Relaxed surfaces of Fe3Pd5 (Cmmm)

Miller indices refer to the conventional cell with roughly a = 7.7 Å, b = 7.8 Å, c = 3.8 Å. A slab's termination, or an adsorbate's site, needn't be the most stable one. Unless it was free, the lattice is the bulk crystal's, which may come from another functional.

A (221) slab (15 Fe and 25 Pd atoms, net moment 58.3 μB), relaxed in r2SCAN:
40
Lattice="5.4322 0 0 0.1242 9.3669 0 0 0 23.2463" pbc="T T F"
Pd 1.359 0.833 7.168
Pd 2.837 3.161 7.189
Pd 4.365 5.431 7.203
Pd 0.237 7.808 7.175
Pd 2.928 7.846 7.175
Fe 0.065 3.145 7.343
Fe 1.562 5.546 7.319
Fe 4.12 0.77 7.362
Fe 0.179 6.264 9.337
Fe 1.566 8.584 9.296
Pd 2.784 1.57 9.419
Fe 4.155 3.884 9.359
Pd 1.397 3.952 9.376
Pd 2.907 6.238 9.412
Pd 0.079 1.554 9.454
Pd 4.329 8.536 9.487
Pd 1.386 7.068 11.537
Fe 0 0 11.623
Pd 2.716 0 11.623
Fe 1.396 2.348 11.613
Pd 0.062 4.683 11.623
Pd 2.778 4.683 11.623
Fe 4.16 7.019 11.633
Pd 4.17 2.299 11.71
Pd 1.228 0.831 13.759
Pd 2.649 3.128 13.835
Pd 2.773 7.797 13.828
Pd 5.478 7.813 13.793
Fe 5.377 3.103 13.91
Pd 4.16 5.415 13.87
Fe 1.402 5.483 13.887
Fe 3.99 0.783 13.95
Fe 3.994 3.821 15.927
Fe 5.491 6.222 15.904
Fe 1.436 8.597 15.885
Pd 1.192 3.936 16.043
Pd 2.629 1.52 16.072
Pd 5.32 1.559 16.071
Pd 2.719 6.206 16.057
Pd 4.197 8.534 16.079

A (110) slab (6 Fe and 10 Pd atoms, net moment 23.5 μB), relaxed in r2SCAN with the first 8 atoms held:
16
Lattice="3.8159 0 0 0 5.4322 0 0 0 23.8011" pbc="T T F"
Fe 0 0 9.855
Pd 0 2.716 9.855
Pd 1.908 4.175 11.141
Fe 1.908 1.407 11.23
Pd 0 0.062 12.571
Pd 0 2.778 12.571
Fe 1.908 4.15 13.911
Pd 1.908 1.381 14
Pd 0 2.646 7.186
Pd 0 5.297 7.275
Fe 1.908 4 8.419
Pd 1.908 1.25 8.597
Fe 0 0.099 15.292
Pd 0 2.808 15.378
Fe 1.908 1.504 16.481
Pd 1.908 4.373 16.525

A (111) slab (24 Fe and 40 Pd atoms, net moment 93.5 μB), relaxed in r2SCAN:
64
Lattice="5.4322 0 0 0.2484 13.2747 0 0 0 26.7689" pbc="T T F"
Pd 2.651 0.106 7.209
Fe 5.559 13.242 7.374
Pd 4.259 2.189 7.926
Fe 1.446 2.237 8.076
Pd 4.406 8.615 8.067
Fe 1.544 8.95 8.184
Pd 2.928 11.022 8.621
Pd 5.633 11.054 8.633
Pd 0.129 4.426 8.695
Pd 2.814 4.441 8.698
Pd 1.401 6.718 9.305
Fe 4.248 13.26 9.45
Pd 1.271 0.013 9.487
Fe 4.137 6.565 9.512
Fe 0.06 2.236 10.208
Pd 2.785 2.188 10.28
Pd 2.923 8.797 10.316
Fe 0.192 8.867 10.292
Fe 1.454 4.436 10.949
Fe 1.567 11.018 10.94
Pd 4.225 4.322 11.114
Pd 4.312 10.994 11.068
Pd 2.763 6.573 11.796
Pd 5.493 6.627 11.773
Pd 2.904 13.256 11.847
Pd 5.619 13.251 11.823
Pd 1.249 2.26 12.545
Fe 4.041 2.151 12.641
Pd 1.399 8.867 12.591
Fe 4.173 8.832 12.668
Pd 2.739 4.376 13.396
Fe 5.466 4.426 13.41
Pd 2.818 11.037 13.373
Fe 5.523 10.987 13.359
Fe 1.384 6.581 14.101
Fe 1.515 13.262 14.128
Pd 4.158 6.546 14.178
Pd 4.307 13.153 14.224
Pd 2.652 2.157 14.922
Pd 5.369 2.162 14.946
Pd 2.793 8.839 14.973
Pd 5.495 8.786 14.996
Pd 1.245 4.419 15.701
Pd 1.331 11.09 15.655
Fe 3.989 4.395 15.829
Fe 4.103 10.976 15.82
Fe 5.365 6.545 16.476
Pd 2.633 6.616 16.453
Pd 2.771 13.225 16.489
Fe 5.496 13.177 16.561
Pd 4.037 2.125 17.282
Fe 1.308 2.153 17.319
Fe 1.419 8.847 17.257
Pd 4.156 8.695 17.464
Pd 2.629 4.391 18.147
Pd 5.356 4.359 18.136
Pd 2.742 10.972 18.07
Pd 5.428 10.987 18.074
Fe 4.013 6.463 18.585
Pd 1.15 6.798 18.702
Fe 4.11 13.176 18.693
Pd 1.298 13.224 18.843
Fe 5.429 2.171 19.395
Pd 2.657 2.032 19.56

A (010) slab (9 Fe and 15 Pd atoms, net moment 35.3 μB), relaxed in r2SCAN with the first 8 atoms held:
24
Lattice="3.8159 0 0 0 7.5939 0 0 0 24.0167" pbc="T T F"
Pd 0 1.898 11.05
Fe 1.908 3.797 11.025
Pd 0 5.695 11.05
Fe 1.908 0 11.074
Pd 0 0 12.992
Pd 1.908 1.999 12.992
Fe 0 3.797 12.992
Pd 1.908 5.595 12.992
Pd 0 1.821 7.151
Pd 0 5.773 7.151
Fe 1.908 0 7.28
Fe 1.908 3.797 7.281
Fe 0 0 9.104
Pd 1.908 1.816 9.101
Pd 0 3.797 9.051
Pd 1.908 5.777 9.101
Fe 1.908 0 14.888
Pd 0 1.945 14.939
Pd 0 5.649 14.939
Fe 1.908 3.797 15.102
Fe 0 0 16.655
Pd 1.908 1.73 16.876
Pd 0 3.797 16.917
Pd 1.908 5.864 16.876
